Relaxed structures: Cmcm KCuO2(010) on P-3m1 Ge2Sb2Te5(0001)

4 cells of KCuO2(010) on 6 of Ge2Sb2Te5(0001), with [100] along [11-20]; the film is strained by +2.0% and −1.3% in the plane and −0.1% along its normal. The learned potential PET-MAD placed the film on the substrate, for up to three pairs of terminations. DFT then relaxed up to 6 Å on each side of the interface, with the rest of the substrate held and the rest of the film rigid, and the same atoms of each slab alone.

The interface (32 Cu, 24 Ge, 32 K, 64 O, 24 Sb and 60 Te atoms), relaxed in r2SCAN+rVV10:
236
Lattice="4.2433 0 0 0 22.0486 0 0 0 71.68" pbc="T T F"
Te 2.125 1.227 7.668
Te 0.003 4.902 7.668
Te 2.125 8.577 7.668
Te 0.003 12.251 7.668
Te 2.125 15.926 7.668
Te 0.003 19.601 7.668
Sb 0.006 0.004 9.374
Sb 2.127 3.679 9.374
Sb 0.006 7.353 9.374
Sb 2.127 11.028 9.374
Sb 0.006 14.703 9.374
Sb 2.127 18.378 9.374
Te 0.002 2.452 11.39
Te 2.124 6.127 11.39
Te 0.002 9.802 11.39
Te 2.124 13.476 11.39
Te 0.002 17.151 11.39
Te 2.124 20.826 11.39
Ge 2.122 1.225 13.05
Ge 0 4.9 13.05
Ge 2.122 8.575 13.05
Ge 0 12.249 13.05
Ge 2.122 15.924 13.05
Ge 0 19.599 13.05
Te 0 0 14.768
Te 2.122 3.675 14.768
Te 0 7.35 14.768
Te 2.122 11.024 14.768
Te 0 14.699 14.768
Te 2.122 18.374 14.768
Ge 0 2.45 16.487
Ge 2.122 6.125 16.487
Ge 0 9.799 16.487
Ge 2.122 13.474 16.487
Ge 0 17.149 16.487
Ge 2.122 20.824 16.487
Te 2.122 1.225 18.146
Te 0 4.9 18.146
Te 2.122 8.575 18.146
Te 0 12.249 18.146
Te 2.122 15.924 18.146
Te 0 19.599 18.146
Sb 0 0 20.176
Sb 2.122 3.675 20.176
Sb 0 7.35 20.176
Sb 2.122 11.024 20.176
Sb 0 14.699 20.176
Sb 2.122 18.374 20.176
Te 0 2.45 21.878
Te 2.122 6.125 21.878
Te 0 9.799 21.878
Te 2.122 13.474 21.878
Te 0 17.149 21.878
Te 2.122 20.824 21.878
Te 2.122 1.225 24.989
Te 0 4.9 24.989
Te 2.122 8.575 24.989
Te 0 12.249 24.989
Te 2.122 15.924 24.989
Te 0 19.599 24.989
Sb 0 0 26.691
Sb 2.122 3.675 26.691
Sb 0 7.35 26.691
Sb 2.122 11.024 26.691
Sb 0 14.699 26.691
Sb 2.122 18.374 26.691
Te 0 2.45 28.721
Te 2.122 6.125 28.721
Te 0 9.799 28.721
Te 2.122 13.474 28.721
Te 0 17.149 28.721
Te 2.122 20.824 28.721
Ge 2.122 1.225 30.38
Ge 0 4.9 30.38
Ge 2.122 8.575 30.38
Ge 0 12.249 30.38
Ge 2.122 15.924 30.38
Ge 0 19.599 30.38
Te 0 0 32.099
Te 2.122 3.675 32.099
Te 0 7.35 32.099
Te 2.122 11.024 32.099
Te 0 14.699 32.099
Te 2.122 18.374 32.099
Ge 0 2.45 33.817
Ge 2.122 6.125 33.817
Ge 0 9.799 33.817
Ge 2.122 13.474 33.817
Ge 0 17.149 33.817
Ge 2.122 20.824 33.817
Te 2.116 1.213 35.508
Te 4.225 4.9 35.494
Te 2.117 8.556 35.504
Te 0.003 12.238 35.507
Te 2.138 15.922 35.498
Te 0.002 19.578 35.503
Sb 2.077 3.695 37.453
Sb 0.009 7.363 37.537
Sb 2.111 11.013 37.488
Sb 0.04 14.715 37.458
Sb 2.109 18.388 37.537
Sb 0.007 22.033 37.486
Te 4.189 2.437 39.138
Te 2.123 6.101 39.238
Te 4.236 9.807 39.23
Te 2.173 13.46 39.155
Te 4.237 17.124 39.233
Te 2.125 20.829 39.235
K 0.961 7.987 42.347
K 0.944 19.03 42.346
K 1.077 2.49 42.411
K 0.825 13.515 42.384
O 3.097 6.653 43.349
O 3.063 9.342 43.345
O 3.046 17.68 43.346
O 3.084 20.37 43.348
O 3.184 1.144 43.361
O 3.184 3.831 43.361
O 2.964 12.168 43.352
O 2.959 14.856 43.353
Cu 3.12 5.244 44.513
Cu 3.036 10.754 44.506
Cu 3.026 16.269 44.507
Cu 3.117 21.779 44.512
Cu 3.159 2.487 44.6
Cu 3.08 8 44.585
Cu 2.99 13.512 44.591
Cu 3.068 19.024 44.585
O 3.07 9.41 45.747
O 3.059 17.614 45.748
O 3.12 1.073 45.758
O 3.119 3.901 45.759
O 3.089 6.592 45.751
O 3.036 12.099 45.751
O 3.03 14.924 45.751
O 3.086 20.432 45.75
K 0.981 5.245 46.873
K 0.932 10.753 46.87
K 0.923 16.27 46.87
K 0.981 21.776 46.873
K 3.082 2.487 47.995
K 3.082 7.999 47.995
K 3.082 13.512 47.995
K 3.082 19.024 47.995
O 0.961 1.133 49.114
O 0.96 3.842 49.114
O 0.961 6.645 49.114
O 0.96 9.354 49.114
O 0.961 12.157 49.114
O 0.96 14.867 49.114
O 0.961 17.669 49.114
O 0.96 20.379 49.114
Cu 0.961 5.244 50.296
Cu 0.961 10.756 50.296
Cu 0.961 16.268 50.296
Cu 0.961 21.78 50.296
Cu 0.961 2.487 50.353
Cu 0.961 7.999 50.353
Cu 0.961 13.512 50.353
Cu 0.961 19.024 50.353
O 0.96 1.086 51.535
O 0.96 3.889 51.535
O 0.96 6.598 51.535
O 0.96 9.401 51.535
O 0.96 12.11 51.535
O 0.96 14.913 51.535
O 0.96 17.622 51.535
O 0.96 20.425 51.535
K 3.082 5.243 52.654
K 3.082 10.755 52.654
K 3.082 16.267 52.654
K 3.082 21.78 52.654
K 0.96 2.487 53.782
K 0.96 7.999 53.782
K 0.96 13.512 53.782
K 0.96 19.024 53.782
O 3.083 1.133 54.901
O 3.082 3.842 54.901
O 3.083 6.645 54.901
O 3.082 9.354 54.901
O 3.083 12.157 54.901
O 3.082 14.867 54.901
O 3.083 17.669 54.901
O 3.082 20.379 54.901
Cu 3.082 2.487 56.14
Cu 3.082 5.244 56.083
Cu 3.082 7.999 56.14
Cu 3.082 10.756 56.083
Cu 3.082 13.512 56.14
Cu 3.082 16.268 56.083
Cu 3.082 19.024 56.14
Cu 3.082 21.78 56.083
O 3.082 1.086 57.322
O 3.081 3.889 57.322
O 3.082 6.598 57.322
O 3.081 9.401 57.322
O 3.082 12.11 57.322
O 3.081 14.913 57.322
O 3.082 17.622 57.322
O 3.081 20.425 57.322
K 0.96 5.243 58.441
K 0.96 10.755 58.441
K 0.96 16.267 58.441
K 0.96 21.78 58.441
K 3.087 2.485 59.562
K 3.087 7.997 59.562
K 3.087 13.509 59.562
K 3.087 19.022 59.562
O 0.96 1.141 60.678
O 0.96 3.833 60.676
O 0.96 6.653 60.678
O 0.96 9.345 60.676
O 0.96 12.165 60.678
O 0.96 14.857 60.676
O 0.96 17.678 60.678
O 0.96 20.369 60.676
Cu 0.963 5.243 61.839
Cu 0.963 10.755 61.839
Cu 0.963 16.267 61.839
Cu 0.963 21.78 61.839
Cu 0.963 2.488 61.919
Cu 0.963 8 61.919
Cu 0.963 13.513 61.919
Cu 0.963 19.025 61.919
O 0.964 1.078 63.081
O 0.963 3.897 63.083
O 0.964 6.59 63.081
O 0.963 9.409 63.083
O 0.964 12.103 63.081
O 0.963 14.922 63.083
O 0.964 17.615 63.081
O 0.963 20.434 63.083
K 3.086 5.245 64.03
K 3.086 10.758 64.03
K 3.086 16.27 64.03
K 3.086 21.782 64.03

The strained slab of Cmcm KCuO2(010) alone (32 Cu, 32 K and 64 O atoms), relaxed in r2SCAN+rVV10:
128
Lattice="4.2433 0 0 0 22.0486 0 0 0 35.84" pbc="T T F"
K 0.961 2.49 7.108
K 0.961 8.003 7.108
K 0.961 13.515 7.108
K 0.961 19.027 7.108
O 3.081 1.143 8.056
O 3.081 3.836 8.057
O 3.081 6.655 8.056
O 3.081 9.348 8.057
O 3.081 12.168 8.056
O 3.081 14.86 8.057
O 3.081 17.68 8.056
O 3.081 20.372 8.057
Cu 3.082 5.246 9.219
Cu 3.082 10.758 9.219
Cu 3.082 16.27 9.219
Cu 3.082 21.782 9.219
Cu 3.082 2.489 9.298
Cu 3.082 8.001 9.298
Cu 3.082 13.514 9.298
Cu 3.082 19.026 9.298
O 3.083 1.079 10.461
O 3.083 3.899 10.46
O 3.083 6.591 10.461
O 3.083 9.411 10.46
O 3.083 12.103 10.461
O 3.083 14.924 10.46
O 3.083 17.615 10.461
O 3.083 20.436 10.46
K 0.962 5.245 11.575
K 0.962 10.757 11.575
K 0.962 16.269 11.575
K 0.962 21.781 11.575
K 3.085 2.489 12.697
K 3.085 8.001 12.697
K 3.085 13.513 12.697
K 3.085 19.025 12.697
O 0.964 1.134 13.816
O 0.963 3.844 13.816
O 0.964 6.646 13.816
O 0.963 9.356 13.816
O 0.964 12.159 13.816
O 0.963 14.868 13.816
O 0.964 17.671 13.816
O 0.963 20.38 13.816
Cu 0.964 5.245 14.998
Cu 0.964 10.757 14.998
Cu 0.964 16.27 14.998
Cu 0.964 21.782 14.998
Cu 0.964 2.489 15.055
Cu 0.964 8.001 15.055
Cu 0.964 13.513 15.055
Cu 0.964 19.025 15.055
O 0.964 1.088 16.237
O 0.963 3.89 16.237
O 0.964 6.6 16.237
O 0.963 9.402 16.237
O 0.964 12.112 16.237
O 0.963 14.915 16.237
O 0.964 17.624 16.237
O 0.963 20.427 16.237
K 3.085 5.245 17.356
K 3.085 10.757 17.356
K 3.085 16.269 17.356
K 3.085 21.781 17.356
K 0.964 2.489 18.484
K 0.964 8.001 18.484
K 0.964 13.513 18.484
K 0.964 19.025 18.484
O 3.086 1.134 19.603
O 3.085 3.844 19.603
O 3.086 6.646 19.603
O 3.085 9.356 19.603
O 3.086 12.159 19.603
O 3.085 14.868 19.603
O 3.086 17.671 19.603
O 3.085 20.38 19.603
Cu 3.085 2.489 20.842
Cu 3.085 5.245 20.785
Cu 3.085 8.001 20.842
Cu 3.085 10.757 20.785
Cu 3.085 13.513 20.842
Cu 3.085 16.27 20.785
Cu 3.085 19.025 20.842
Cu 3.085 21.782 20.785
O 3.085 1.088 22.024
O 3.084 3.89 22.024
O 3.085 6.6 22.024
O 3.084 9.402 22.024
O 3.085 12.112 22.024
O 3.084 14.915 22.024
O 3.085 17.624 22.024
O 3.084 20.427 22.024
K 0.963 5.245 23.143
K 0.963 10.757 23.143
K 0.963 16.269 23.143
K 0.963 21.781 23.143
K 3.09 2.487 24.264
K 3.09 7.999 24.264
K 3.09 13.511 24.264
K 3.09 19.023 24.264
O 0.964 1.143 25.38
O 0.963 3.834 25.378
O 0.964 6.655 25.38
O 0.963 9.347 25.378
O 0.964 12.167 25.38
O 0.963 14.859 25.378
O 0.964 17.679 25.38
O 0.963 20.371 25.378
Cu 0.966 5.245 26.541
Cu 0.966 10.757 26.541
Cu 0.966 16.269 26.541
Cu 0.966 21.781 26.541
Cu 0.966 2.49 26.621
Cu 0.966 8.002 26.621
Cu 0.966 13.514 26.621
Cu 0.966 19.026 26.621
O 0.967 1.08 27.783
O 0.966 3.899 27.785
O 0.967 6.592 27.783
O 0.966 9.411 27.785
O 0.967 12.104 27.783
O 0.966 14.923 27.785
O 0.967 17.616 27.783
O 0.966 20.435 27.785
K 3.09 5.247 28.732
K 3.09 10.759 28.732
K 3.09 16.271 28.732
K 3.09 21.783 28.732
